Relaxed surfaces of SnGaCuS4 (Imma)

Miller indices refer to the conventional cell with roughly a = 7.1 Å, b = 7.2 Å, c = 10.1 Å. A slab's termination, or an adsorbate's site, needn't be the most stable one. Unless it was free, the lattice is the bulk crystal's, which may come from another functional.

A (110) slab (12 Cu, 12 Ga, 48 S and 12 Sn atoms), relaxed in r2SCAN+rVV10 with the first 30 atoms held:
84
Lattice="7.1704 0 0 0.0244 14.3408 0 0 0 29.4754" pbc="T T F"
Cu 5.481 3.65 12.205
Cu 5.493 10.82 12.205
S 3.526 0.016 13.375
S 3.539 7.186 13.375
S 0.087 0.016 13.466
Ga 1.828 1.761 13.471
S 3.568 3.506 13.477
Sn 1.834 5.346 13.471
S 0.099 7.186 13.466
Ga 1.84 8.931 13.471
S 3.58 10.676 13.477
Sn 1.846 12.516 13.471
S 0.129 3.505 13.568
S 0.141 10.676 13.568
Cu 5.357 7.042 14.738
Cu 5.369 14.212 14.738
S 1.812 1.819 15.908
S 1.824 8.99 15.908
S 5.492 1.784 16.009
Ga 0.07 3.521 16.004
Sn 3.655 3.521 16.004
S 1.818 5.259 15.999
S 5.504 8.954 16.009
Ga 0.082 10.692 16.004
Sn 3.667 10.692 16.004
S 1.83 12.429 15.999
S 5.498 5.223 16.1
S 5.511 12.394 16.1
Cu 1.953 0.001 17.27
Cu 1.965 7.171 17.27
Cu 1.907 7.399 7.944
S 3.707 10.849 8.041
S 3.486 3.561 8.076
S 6.925 3.704 8.087
S 7.15 10.982 8.085
S 7.026 7.227 8.245
S 7.02 0.014 8.284
S 3.928 7.129 8.381
S 3.662 14.268 8.405
Sn 5.269 1.844 8.491
Sn 5.494 9.259 8.5
Ga 5.125 5.034 8.645
Ga 5.362 12.54 8.576
Cu 1.615 3.551 9.507
Cu 1.855 10.727 9.472
Sn 0.028 0.01 10.841
Sn 0.062 7.176 10.847
Ga 3.567 14.337 10.845
S 1.865 5.402 10.859
S 5.33 5.459 10.917
Ga 3.6 7.199 10.908
S 1.896 8.929 10.935
S 1.877 12.564 10.883
S 5.356 12.631 10.917
S 1.832 1.758 10.964
S 5.313 1.751 10.971
S 5.38 8.937 10.964
S 0.007 3.549 18.521
S 0.083 7.005 18.509
S 0.146 10.71 18.518
S 0.078 14.227 18.501
Sn 5.436 1.731 18.626
S 3.659 3.551 18.593
Ga 5.457 5.252 18.635
S 3.777 7.033 18.552
Sn 5.539 8.882 18.645
S 3.792 10.722 18.626
Ga 5.553 12.439 18.626
S 3.775 14.174 18.572
Cu 1.786 3.438 19.931
Cu 2.018 10.616 20.054
Ga 3.456 6.778 20.847
Ga 3.451 0.042 20.869
Sn 0.252 7.033 20.991
Sn 0.224 14.226 20.984
S 5.367 5.453 21.089
Cu 6.911 10.698 21.098
S 5.643 12.486 21.097
S 5.319 1.498 21.195
S 5.753 8.854 21.24
S 1.858 1.655 21.398
S 1.859 5.221 21.422
S 2.167 8.64 21.391
S 2.07 12.569 21.416

A (211) slab (8 Cu, 8 Ga, 32 S and 8 Sn atoms), relaxed in r2SCAN+rVV10 with the first 19 atoms held:
56
Lattice="7.1704 0 0 -3.5397 11.9464 0 0 0 26.4225" pbc="T T F"
Cu -0.016 10.947 11.335
S -0.016 1.15 11.721
S -1.793 7.121 11.733
S 3.665 1.226 11.797
S 1.938 7.16 11.816
Sn 3.643 5.452 12.509
S 5.348 3.745 13.202
S 3.621 9.679 13.22
S 1.908 3.784 13.284
S 0.131 9.755 13.297
Cu -3.408 11.904 13.683
Ga 3.649 2.205 14.029
Sn -1.706 8.179 14.029
Ga 1.879 8.179 14.029
Cu -0.004 4.453 14.375
S 5.39 0.627 14.774
S 3.627 6.603 14.761
S 0.137 6.678 14.838
S 1.95 0.666 14.856
S 5.724 4.767 6.754
S -0.13 10.609 6.974
S 3.604 10.672 7.14
Cu 3.44 0.617 8.001
Sn 1.707 9.271 8.03
Ga -0.527 3.42 8.13
Ga -1.646 9.222 8.139
Cu 4.475 5.527 8.413
S 0.024 7.527 8.393
S 1.595 1.796 8.499
S 3.749 7.662 8.655
S 5.296 1.61 8.768
Sn 3.616 11.943 9.348
S -0.039 4.32 10.221
S 3.709 4.325 10.193
S -1.823 10.288 10.219
S 1.898 10.283 10.291
Cu 0.116 6.667 10.498
Sn 1.81 2.733 10.913
Ga 5.386 2.705 11.028
Ga 3.647 8.658 10.954
Sn 0.025 10.93 15.64
S 0.21 3.261 16.3
S 1.787 9.256 16.288
S 3.698 3.246 16.435
S -1.643 9.188 16.436
Cu 3.959 5.489 16.801
Cu 3.647 10.273 16.933
Sn 5.52 1.595 17.029
Ga 0.238 7.463 17.022
Ga 1.913 1.719 17.475
S 3.642 0.144 17.963
S 0.119 0.214 18.025
S 2.092 6.418 18.003
S -1.388 6.147 18.154
Sn 0.54 4.624 18.324
S 1.596 2.9 19.522

A (011) slab (8 Cu, 8 Ga, 32 S and 8 Sn atoms), relaxed in r2SCAN+rVV10:
56
Lattice="7.1704 0 0 0.1397 12.3378 0 0 0 26.0549" pbc="T T F"
Sn 1.895 1.09 6.922
S 5.49 5.243 8.441
Cu 5.387 3.089 8.547
S 3.767 8.249 8.451
S 7.142 8.151 8.526
S 0.137 2.058 8.586
S 1.781 5.067 8.642
Cu 1.833 9.225 8.626
S 2.003 11.403 8.584
S 3.517 2 8.694
S 5.45 11.3 8.71
Sn 3.667 6.188 9.871
Ga 7.185 6.172 9.851
Ga 5.46 9.185 9.885
Ga 1.815 3.148 10.095
Ga 3.758 12.297 10.129
Sn 7.289 12.307 10.098
S 1.845 1.052 11.444
S 0.079 4.17 11.444
S 1.824 7.193 11.434
S 5.489 7.217 11.37
S 3.583 4.116 11.484
S 7.249 10.21 11.518
S 3.766 10.278 11.472
S 5.335 0.993 11.555
Cu 5.45 3.13 12.347
Cu 1.957 9.26 12.414
Sn 1.824 5.214 12.977
Sn 5.499 11.217 13.078
Cu 5.365 7.17 13.641
Cu 1.733 0.963 13.707
S 1.848 3.1 14.5
S 0.073 6.221 14.537
S 5.338 3.041 14.611
S 3.557 6.153 14.583
S 5.499 9.238 14.621
S 3.74 12.315 14.571
S 7.243 12.261 14.611
S 1.833 9.214 14.685
Ga 3.565 4.133 15.926
Ga 5.367 0.945 15.959
Sn 7.204 4.124 15.957
Ga 1.863 7.245 16.169
Sn 3.655 10.243 16.184
Ga 0.138 10.259 16.204
S 1.872 5.131 17.345
S 3.666 2.093 17.361
Cu 5.489 7.206 17.429
S 5.541 11.364 17.413
Cu 1.796 1.004 17.508
S 7.045 2.035 17.469
S 5.32 5.027 17.471
S 0.181 8.279 17.529
S 3.555 8.182 17.604
S 1.832 11.188 17.614
Sn 5.288 3.003 19.133

A (211) slab (16 Cu, 16 Ga, 64 S and 16 Sn atoms), relaxed in r2SCAN+rVV10:
112
Lattice="12.4598 0 0 4.0741 13.7499 0 0 0 26.4406" pbc="T T F"
Sn 12.331 0.032 6.817
S 11.269 2.226 7.531
S 12.27 5.556 7.591
S 13.272 9.25 7.576
S 14.256 12.7 7.627
S 5.848 5.751 7.746
S 7.941 12.626 7.711
S 4.898 2.164 7.847
S 6.945 9.016 7.808
Ga 13.111 7.314 8.603
Ga 9.843 0.936 8.701
Sn 4.042 4.406 8.777
Cu 7.688 5.056 8.781
Cu 14.423 10.657 8.818
Sn 6.178 11.242 8.783
Cu 9.734 11.965 8.827
Ga 3.139 0.812 8.877
Cu 12.438 3.787 8.872
Ga 5.125 7.739 8.853
S 9.316 6.489 9.174
S 8.323 2.965 9.34
S 2.961 6.652 9.278
S 10.357 9.911 9.296
S 11.334 13.435 9.266
S 5.071 13.488 9.254
S 2.043 2.995 9.423
S 4.089 9.928 9.352
Sn 8.317 8.651 9.946
Sn 6.202 1.818 10.028
S 10.346 0.659 10.936
S 11.357 3.907 10.902
S 12.464 7.498 10.881
S 6.145 7.55 10.944
S 13.414 10.86 10.881
S 4.096 0.672 10.985
S 5.089 3.976 10.99
S 7.165 10.801 10.995
Cu 4.105 13.633 11.319
Cu 2.136 6.74 11.44
Sn 10.352 6.17 11.45
Ga 11.343 9.64 11.455
Ga 9.275 2.774 11.641
Sn 12.337 13.059 11.573
Ga 3.094 2.765 11.794
Ga 5.179 9.598 11.802
Cu 6.203 5.616 12.145
Cu 8.285 12.45 12.097
S 9.391 8.374 12.294
S 7.302 1.535 12.356
S 8.345 4.868 12.425
S 10.393 11.708 12.444
S 1.119 1.497 12.506
S 3.203 8.382 12.55
S 4.194 11.7 12.518
S 2.15 4.824 12.608
Sn 12.454 3.671 13.237
Sn 14.502 10.537 13.203
S 12.347 9.383 13.833
S 10.303 2.508 13.922
S 11.294 5.826 13.891
S 13.378 12.711 13.935
S 4.103 2.499 13.996
S 6.151 9.34 14.016
S 5.106 5.833 14.147
S 7.195 12.672 14.085
Cu 6.211 1.758 14.344
Cu 8.293 8.592 14.296
Ga 9.318 4.61 14.638
Ga 11.403 11.443 14.647
Ga 5.221 11.434 14.799
Sn 2.16 1.149 14.867
Ga 3.154 4.567 14.986
Cu 12.361 7.467 15
Sn 4.145 8.038 14.99
Cu 10.392 0.575 15.122
S 7.332 3.407 15.446
S 8.351 6.657 15.496
S 9.408 10.232 15.451
S 3.14 10.301 15.539
S 4.151 13.549 15.505
S 10.4 13.536 15.456
S 1.083 3.348 15.56
S 2.033 6.71 15.559
Sn 8.295 12.39 16.412
Sn 6.18 5.557 16.495
S 12.454 11.212 17.018
S 4.14 4.296 17.144
S 10.407 4.28 17.089
S 6.174 11.243 17.101
S 9.426 0.719 17.186
S 3.163 0.773 17.175
S 11.536 7.556 17.163
S 5.181 7.719 17.267
Cu 4.763 2.242 17.613
Cu 12.534 3.551 17.623
Ga 9.372 6.469 17.588
Cu 14.519 10.421 17.568
Ga 11.358 13.396 17.564
Sn 8.319 2.965 17.657
Cu 6.809 9.151 17.66
Sn 10.454 9.802 17.664
Ga 4.654 13.271 17.739
Ga 13.846 6.894 17.838
S 7.552 5.192 18.632
S 9.599 12.044 18.594
S 6.556 1.582 18.73
S 8.648 8.457 18.695
S 12.701 1.508 18.813
S 14.687 8.652 18.849
S 13.685 4.958 18.864
S 15.688 11.981 18.909
Sn 10.552 0.426 19.624

A (110) slab (16 Cu, 16 Ga, 64 S and 16 Sn atoms), relaxed in r2SCAN+rVV10 with the first 30 atoms held:
112
Lattice="7.1704 0 0 0.0244 14.3408 0 0 0 34.5405" pbc="T T F"
Cu 5.357 7.042 14.738
Cu 5.369 14.212 14.738
S 1.812 1.819 15.908
S 1.824 8.99 15.908
S 5.492 1.784 16.009
Ga 0.07 3.521 16.004
Sn 3.655 3.521 16.004
S 1.818 5.259 15.999
S 5.504 8.954 16.009
Ga 0.082 10.692 16.004
Sn 3.667 10.692 16.004
S 1.83 12.429 15.999
S 5.498 5.223 16.1
S 5.511 12.394 16.1
Cu 1.953 0.001 17.27
Cu 1.965 7.171 17.27
S 0.011 3.537 18.44
S 0.023 10.708 18.44
Sn 5.476 1.697 18.537
S 3.742 3.537 18.531
Ga 5.483 5.282 18.537
S 0.053 7.027 18.542
Sn 5.489 8.867 18.537
S 3.754 10.707 18.531
Ga 5.495 12.452 18.537
S 0.065 14.197 18.542
S 3.784 7.027 18.633
S 3.796 14.197 18.633
Cu 1.83 3.393 19.803
Cu 1.842 10.563 19.803
Cu 1.925 7.406 7.903
S 3.463 3.537 8.031
S 6.906 3.699 8.047
S 3.711 10.827 7.991
S 7.157 10.976 8.044
S 7.012 0.001 8.225
S 7.042 7.222 8.181
S 3.941 7.111 8.349
Sn 5.258 1.83 8.439
S 3.659 14.245 8.362
Sn 5.507 9.247 8.454
Ga 5.358 12.516 8.536
Ga 5.094 5.004 8.622
Cu 1.864 10.711 9.43
Cu 1.595 3.538 9.468
S 1.872 5.389 10.817
Sn 0.069 7.159 10.772
S 1.88 12.553 10.839
Sn 0.048 14.334 10.774
Ga 3.574 14.323 10.8
S 1.826 1.742 10.917
S 5.309 1.737 10.92
S 5.334 5.431 10.888
Ga 3.619 7.193 10.879
S 1.905 8.916 10.892
S 5.393 8.929 10.917
S 5.358 12.603 10.88
Cu 5.462 3.605 12.22
Cu 5.495 10.792 12.222
S 3.54 0.023 13.328
S 3.553 7.193 13.338
S 0.057 0.013 13.389
Ga 1.811 1.735 13.419
S 3.563 3.496 13.446
Sn 1.819 5.344 13.424
S 0.076 7.189 13.374
Ga 1.838 8.929 13.433
S 3.591 10.668 13.447
Sn 1.845 12.532 13.424
S 0.109 3.491 13.538
S 0.139 10.666 13.54
S 5.437 5.335 21.004
S 5.485 12.506 20.999
S 5.466 1.612 21.094
Sn 0.126 7.044 21.116
Ga 3.678 7.036 21.107
S 5.445 8.786 21.093
Sn 0.181 14.208 21.116
Ga 3.741 14.209 21.095
S 1.991 1.592 21.229
S 1.952 5.28 21.151
S 1.97 8.762 21.212
S 2.009 12.45 21.173
Cu 5.562 3.514 22.318
Cu 5.59 10.69 22.31
S 3.692 3.414 23.619
S 3.636 7.07 23.628
S 3.733 10.529 23.623
S 0.236 10.562 23.649
S 3.798 14.234 23.635
S 0.201 3.358 23.673
S 0.122 7.077 23.701
Ga 1.925 8.786 23.743
S 0.273 14.248 23.739
Ga 2.007 1.627 23.75
Sn 1.893 5.252 23.756
Sn 2.019 12.405 23.786
Cu 5.416 6.962 25.036
Cu 5.663 14.141 25.157
Ga 7.09 10.294 25.942
Ga 7.075 3.57 25.97
Sn 3.839 3.404 26.102
Sn 3.9 10.553 26.105
S 2.09 1.665 26.215
S 1.833 8.979 26.19
Cu 3.388 14.221 26.202
S 1.774 5.012 26.316
S 2.234 12.375 26.373
S 5.692 1.752 26.533
S 5.487 5.183 26.509
S 5.499 8.738 26.534
S 5.817 12.161 26.499
